Relaxed surfaces of ScHf3Be4Ge4 (P-6m2)

Miller indices refer to the conventional cell with roughly a = 7.5 Å, c = 3.6 Å. A slab's termination, or an adsorbate's site, needn't be the most stable one. Unless it was free, the lattice is the bulk crystal's, which may come from another functional.

A (20-21) slab (20 Be, 20 Ge, 15 Hf and 5 Sc atoms), relaxed in PBEsol with the first 12 atoms held:
60
Lattice="7.4905 0 0 3.7452 9.6844 0 0 0 25.4412" pbc="T T F"
Be 3.745 3.781 12.317
Be 7.49 3.777 12.321
Be 5.613 8.617 12.323
Be 9.368 8.617 12.323
Sc 3.745 0.994 12.723
Hf 7.49 1.002 12.714
Hf 5.628 5.832 12.727
Hf 9.353 5.832 12.727
Ge 1.874 3.052 13.125
Ge 5.616 3.052 13.125
Ge 3.745 7.895 13.124
Ge 7.49 7.896 13.123
Be 3.745 8.359 7.541
Be 1.888 3.521 7.626
Be 5.602 3.521 7.626
Be 7.49 8.414 7.642
Ge 3.745 2.479 8.04
Sc 7.49 5.314 7.977
Hf 1.823 0.441 8.067
Hf 5.667 0.441 8.067
Ge 7.49 2.519 8.089
Hf 3.745 5.279 8.077
Ge 5.603 7.352 8.051
Ge 9.378 7.352 8.051
Be 3.745 1.151 9.876
Be 7.49 1.176 9.915
Be 5.603 5.991 9.879
Be 9.378 5.991 9.879
Hf 1.88 3.185 10.305
Hf 5.611 3.185 10.305
Hf 3.745 8.047 10.289
Sc 7.49 8.017 10.298
Ge 1.876 0.4 10.739
Ge 5.615 0.4 10.739
Ge 7.49 5.24 10.713
Ge 3.745 5.253 10.75
Be 1.862 1.586 14.713
Be 5.629 1.586 14.713
Be 3.745 6.431 14.708
Be 7.49 6.428 14.721
Sc 3.745 3.645 15.139
Hf 7.49 3.637 15.139
Hf 5.644 8.478 15.147
Hf 9.337 8.478 15.147
Ge 7.49 0.844 15.532
Ge 3.745 0.873 15.534
Ge 5.61 5.71 15.57
Ge 9.371 5.71 15.57
Be 1.873 4.259 17.228
Be 5.618 4.259 17.228
Be 3.745 9.123 17.216
Be 7.49 9.15 17.203
Hf 1.854 1.595 17.408
Hf 5.636 1.595 17.408
Hf 7.49 6.484 17.402
Sc 3.745 6.455 17.509
Ge 3.745 3.446 18.043
Ge 7.49 3.542 18.079
Ge 5.636 8.407 18.068
Ge 9.345 8.407 18.068

A (11-21) slab (16 Be, 16 Ge, 12 Hf and 4 Sc atoms), relaxed in PBEsol with the first 24 atoms held:
48
Lattice="8.3087 0 0 -1.8206 8.1067 0 0 0 24.0884" pbc="T T F"
Ge 2.334 1.187 10.096
Be 0.641 2.536 10.101
Sc 3.112 3.888 10.097
Ge 5.576 5.239 10.098
Be 3.89 6.595 10.094
Hf 6.365 7.934 10.097
Hf 4.791 0.805 11.401
Ge 7.266 2.158 11.394
Be 5.583 3.505 11.394
Hf -0.265 4.869 11.387
Ge 2.203 6.21 11.394
Be 0.513 7.562 11.394
Be 7.266 0.432 12.687
Hf 1.432 1.771 12.691
Ge 3.89 3.131 12.69
Be 2.197 4.48 12.695
Sc 4.667 5.832 12.691
Ge -1.176 7.183 12.692
Ge 5.579 0.047 13.988
Be 3.89 1.399 13.988
Hf 6.347 2.749 13.995
Ge 0.513 4.102 13.988
Be -1.17 5.449 13.988
Hf 1.291 6.813 13.981
Ge -1.019 7.337 7.339
Ge 4.113 3.345 7.364
Sc 1.551 1.862 7.586
Be 2.468 4.82 7.647
Be 7.51 0.694 7.667
Hf 4.793 5.931 7.664
Ge 5.619 0.167 8.597
Ge 0.574 4.208 8.598
Be 4.012 1.623 8.755
Be -1.064 5.65 8.753
Hf 6.424 2.88 8.867
Hf 1.35 6.92 8.861
Hf 3.02 3.77 15.245
Be 0.459 2.395 15.346
Be 3.69 6.418 15.317
Sc 6.235 7.848 15.28
Ge 2.231 1.098 15.467
Ge 5.489 5.157 15.504
Hf 4.739 0.727 16.407
Hf -0.306 4.721 16.418
Be 5.32 3.245 16.518
Be 0.336 7.253 16.452
Ge 7.11 2.006 16.771
Ge 2.094 6.007 16.772

A (30-31) slab (24 Be, 24 Ge, 18 Hf and 6 Sc atoms), relaxed in PBEsol with the first 30 atoms held:
72
Lattice="7.4905 0 0 3.7452 12.5866 0 0 0 26.1162" pbc="T T F"
Be 5.613 7.144 11.206
Be 9.368 7.144 11.206
Hf 3.745 9.249 11.194
Sc 7.49 9.243 11.203
Ge 5.619 11.341 11.204
Ge 9.362 11.341 11.204
Be 3.745 2.396 12.125
Be 7.49 2.393 12.13
Hf 1.863 4.488 12.135
Hf 5.628 4.488 12.135
Ge 3.745 6.588 12.13
Ge 7.49 6.589 12.128
Hf 3.745 12.33 13.047
Ge 1.874 1.835 13.057
Ge 5.616 1.835 13.057
Be 5.613 10.225 13.059
Be 9.368 10.225 13.059
Sc 7.49 12.324 13.056
Be 3.745 5.477 13.978
Be 7.49 5.474 13.983
Hf 5.628 7.569 13.988
Hf 9.353 7.569 13.988
Ge 3.745 9.669 13.983
Ge 7.49 9.67 13.981
Be 1.867 0.72 14.912
Be 5.623 0.72 14.912
Sc 3.745 2.819 14.909
Hf 7.49 2.825 14.9
Ge 1.874 4.916 14.91
Ge 5.616 4.916 14.91
Be 1.892 1.824 7.973
Be 5.599 1.824 7.973
Ge 3.745 0.514 8.272
Ge 7.49 0.545 8.307
Be 3.745 9.116 8.446
Be 7.49 9.169 8.526
Hf 5.579 10.971 8.549
Hf 9.402 10.971 8.549
Be 1.885 3.934 9.15
Be 5.606 3.934 9.15
Ge 5.6 8.18 9.144
Ge 9.38 8.18 9.144
Sc 7.49 6.076 9.418
Hf 3.745 6.063 9.503
Ge 3.745 3.453 10.2
Ge 7.49 3.475 10.202
Be 3.745 11.966 10.243
Be 7.49 11.953 10.205
Hf 1.862 1.377 10.405
Hf 5.629 1.377 10.405
Ge 3.745 0.187 15.83
Ge 7.49 0.166 15.827
Be 3.745 8.536 15.84
Be 7.49 8.545 15.832
Hf 5.642 10.633 15.887
Hf 9.339 10.633 15.887
Hf 7.49 5.939 16.601
Sc 3.745 5.927 16.67
Be 1.873 3.834 16.82
Be 5.617 3.834 16.82
Ge 5.624 7.936 16.927
Ge 9.357 7.936 16.927
Hf 1.854 1.288 17.514
Hf 5.637 1.288 17.514
Ge 3.745 3.234 17.806
Ge 7.49 3.326 17.815
Be 3.745 11.793 17.766
Be 7.49 11.824 17.77
Hf 7.49 9.367 18.307
Sc 3.745 9.32 18.393
Ge 5.626 11.263 18.77
Ge 9.355 11.263 18.77

A (11-20) slab (12 Be, 12 Ge, 9 Hf and 3 Sc atoms), relaxed in PBEsol with the first 12 atoms held:
36
Lattice="3.5954 0 0 0 12.9739 0 0 0 24.373" pbc="T T F"
Ge 1.798 2.162 11.245
Be 1.798 4.319 11.245
Sc 0 6.487 11.245
Ge 1.798 8.647 11.245
Be 1.798 10.812 11.245
Hf 0 12.962 11.245
Be 1.798 1.084 13.113
Hf 0 3.249 13.128
Ge 1.798 5.407 13.116
Be 1.798 7.571 13.123
Hf 0 9.736 13.108
Ge 1.798 11.894 13.119
Ge 1.798 8.582 7.328
Ge 1.798 2.176 7.355
Be 1.798 4.414 7.389
Be 1.798 10.774 7.495
Sc 0 0.111 7.6
Hf 0 6.54 7.678
Be 1.798 1.132 9.349
Hf 0 3.233 9.34
Be 1.798 7.596 9.345
Hf 0 9.686 9.32
Ge 1.798 5.39 9.375
Ge 1.798 11.903 9.352
Ge 1.798 2.15 15.001
Be 1.798 4.354 15.006
Ge 1.798 8.637 14.985
Be 1.798 10.833 15.015
Hf 0 6.444 15.055
Sc 0 12.944 15.074
Hf 0 3.352 16.675
Hf 0 9.779 16.692
Be 1.798 7.63 16.934
Be 1.798 1.149 16.994
Ge 1.798 5.38 17.019
Ge 1.798 11.834 17.065
